Relaxed structures: PtSSe on Mo0.5W0.5Se2

In the stack, the two sheets are strained by up to about 3% to share a cell.

The stack (Mo8Pt13S13Se45W8), relaxed in r2SCAN+rVV10:
87
Lattice="13.1158 0 0 6.5579 11.3593 0 0 0 23.4362" pbc="T T F"
Se 3.279 1.894 6.993
Se 6.558 1.894 6.993
Se 9.837 1.893 6.993
Se 13.116 1.893 6.993
Se 4.919 4.733 6.99
Se 8.197 4.733 6.99
Se 11.476 4.732 6.989
Se 14.755 4.732 6.989
Se 6.557 7.573 6.993
Se 9.836 7.573 6.991
Se 13.116 7.572 6.989
Se 16.395 7.572 6.992
Se 8.197 10.413 6.989
Se 11.477 10.413 6.987
Se 14.756 10.412 6.988
Se 18.034 10.412 6.99
W 4.92 2.846 8.666
W 8.199 2.847 8.666
W 11.476 2.846 8.666
W 14.755 2.845 8.666
Mo 3.278 5.672 8.665
Mo 6.557 5.675 8.666
Mo 9.835 5.676 8.663
Mo 13.114 5.673 8.661
W 8.196 8.528 8.664
W 11.476 8.527 8.659
W 14.755 8.524 8.661
W 18.034 8.525 8.666
Mo 6.558 11.354 8.666
Mo 9.838 11.355 8.662
Mo 13.118 11.354 8.661
Mo 16.396 11.353 8.664
Se 3.282 1.893 10.338
Se 6.561 1.892 10.338
Se 9.836 1.893 10.339
Se 13.115 1.894 10.34
Se 4.918 4.732 10.344
Se 8.196 4.736 10.342
Se 11.472 4.736 10.337
Se 14.752 4.732 10.339
Se 6.557 7.574 10.339
Se 9.836 7.578 10.33
Se 13.113 7.571 10.326
Se 16.392 7.569 10.336
Se 8.201 10.415 10.339
Se 11.481 10.413 10.331
Se 14.757 10.408 10.335
Se 18.034 10.411 10.342
Se 11.408 0.753 13.872
Se 1.824 1.626 13.874
Se 5.352 2.502 13.874
Se 8.885 3.374 13.873
Se 12.421 4.246 13.876
Se 15.952 5.122 13.874
Se 6.364 5.993 13.872
Se 9.894 6.864 13.88
Se 13.428 7.744 13.882
Se 16.958 8.618 13.874
Se 7.37 9.486 13.874
Se 10.899 10.364 13.881
Se 14.432 11.243 13.878
Pt 0.31 0.17 15.207
Pt 3.84 1.044 15.212
Pt 7.372 1.918 15.21
Pt 10.903 2.79 15.208
Pt 14.436 3.666 15.211
Pt 4.85 4.539 15.21
Pt 8.381 5.411 15.211
Pt 11.912 6.285 15.212
Pt 15.446 7.16 15.211
Pt 5.86 8.034 15.21
Pt 9.389 8.907 15.212
Pt 12.921 9.782 15.212
Pt 16.453 10.656 15.209
S 5.858 0.462 16.421
S 9.39 1.337 16.42
S 12.922 2.207 16.42
S 3.34 3.083 16.421
S 6.866 3.956 16.422
S 10.399 4.829 16.421
S 13.931 5.704 16.421
S 4.346 6.577 16.421
S 7.876 7.45 16.421
S 11.409 8.325 16.421
S 14.94 9.199 16.42
S 18.469 10.072 16.419
S 8.885 10.947 16.42
